Relaxed structures: Pnma Bi2S3(100) on F-43m ZnSe(110)

1 cell of Bi2S3(100) on 2 of ZnSe(110), with [010] along [1-10]; the film is strained by +1.7% and +0.1% in the plane and −0.4% along its normal. The learned potential PET-MAD placed the film on the substrate, for up to three pairs of terminations. DFT then relaxed up to 6 Å on each side of the interface, with the rest of the substrate held and the rest of the film rigid, and the same atoms of each slab alone.

The interface (16 Bi, 24 S, 20 Se and 20 Zn atoms), relaxed in r2SCAN+rVV10:
80
Lattice="3.9914 0 0 0 11.2894 0 0 0 56" pbc="T T F"
Se 3.988 4.357 6.83
Se 3.988 10.001 6.83
Zn 1.991 3.236 7.462
Zn 1.991 8.88 7.462
Zn 0.001 5.633 8.898
Zn 0.001 11.277 8.898
Se 1.995 1.408 9
Se 1.995 7.052 9
Zn 1.997 2.833 10.998
Se 0.001 4.252 10.954
Zn 1.997 8.478 10.998
Se 0.001 9.897 10.954
Zn 0 0 12.968
Se 1.996 1.411 12.968
Zn 0 5.645 12.968
Se 1.996 7.056 12.968
Zn 1.996 2.822 14.963
Se 0 4.234 14.963
Zn 1.996 8.467 14.963
Se 0 9.878 14.963
Zn 0 0 16.959
Se 1.996 1.411 16.959
Zn 0 5.645 16.959
Se 1.996 7.056 16.959
Zn 1.996 2.822 18.955
Se 0 4.234 18.955
Zn 1.996 8.467 18.955
Se 0 9.878 18.955
Zn 0.001 0.044 20.9
Se 1.996 7.023 20.924
Se 1.997 1.459 20.991
Zn 0.001 5.608 20.985
Se 0.001 9.845 22.838
Zn 1.997 8.39 22.94
Zn 1.996 2.877 23.018
Se 0.001 4.27 23.058
Zn 0.001 0.291 24.421
Zn 0.001 5.942 24.903
Se 1.997 7.263 25.016
Se 1.997 1.433 25.073
S 0.001 4.912 27.174
Bi 1.997 3.201 27.841
S 1.997 7.884 28.314
S 0.001 1.302 29.059
Bi 0.002 6.696 29.516
Bi 1.997 10.477 29.921
S 1.997 4.225 30.247
S 0.001 9.102 31.105
Bi 0.003 2.502 31.406
S 1.997 0.667 32.099
S 3.991 6.266 32.906
Bi 1.994 8.052 33.525
S 1.998 3.415 33.95
S 0.002 9.848 34.767
Bi 0.001 4.74 35.137
Bi 1.996 0.789 35.514
S 1.997 6.961 35.887
S 0.003 2.103 36.709
Bi 0.004 8.765 37.135
S 1.997 10.554 37.748
S 3.99 4.904 38.572
Bi 1.995 3.12 39.195
S 1.992 7.758 39.616
S 3.988 1.321 40.436
Bi 3.989 6.435 40.802
Bi 1.993 10.386 41.186
S 1.993 4.213 41.558
S 3.986 9.067 42.373
Bi 3.986 2.408 42.797
S 1.993 0.62 43.418
S 0.004 6.284 44.228
Bi 1.999 8.092 44.879
S 1.997 3.437 45.28
S 0.002 9.871 46.058
Bi 0.002 4.812 46.436
Bi 1.996 1.027 46.987
S 1.999 6.942 47.224
S 0 2.224 48.199
Bi 0.006 8.919 48.41
S 2.001 10.557 49.14

The strained slab of Pnma Bi2S3(100) alone (16 Bi and 24 S atoms), relaxed in r2SCAN+rVV10:
40
Lattice="3.9914 0 0 0 11.2894 0 0 0 35.84" pbc="T T F"
S 3.987 4.944 6.956
Bi 1.991 3.299 7.683
S 1.991 7.892 7.891
S 3.988 1.313 8.855
Bi 3.987 6.681 9.101
Bi 1.991 10.461 9.661
S 1.992 4.238 10.037
S 3.987 9.09 10.811
Bi 3.987 2.447 11.21
S 1.992 0.633 11.866
S 3.991 6.269 12.663
Bi 1.994 8.055 13.283
S 1.998 3.418 13.707
S 0.002 9.851 14.525
Bi 0.001 4.743 14.895
Bi 1.996 0.792 15.272
S 1.997 6.963 15.645
S 0.003 2.106 16.467
Bi 0.004 8.768 16.893
S 1.997 10.556 17.506
S 3.99 4.906 18.329
Bi 1.995 3.123 18.953
S 1.992 7.761 19.374
S 3.988 1.324 20.193
Bi 3.99 6.437 20.56
Bi 1.993 10.388 20.944
S 1.993 4.216 21.316
S 3.986 9.07 22.131
Bi 3.986 2.411 22.555
S 1.993 0.622 23.176
S 0.004 6.287 23.985
Bi 1.999 8.095 24.637
S 1.997 3.439 25.038
S 0.003 9.874 25.816
Bi 0.002 4.815 26.194
Bi 1.996 1.029 26.745
S 1.999 6.944 26.982
S 0.001 2.227 27.957
Bi 0.006 8.921 28.168
S 2.001 10.56 28.898
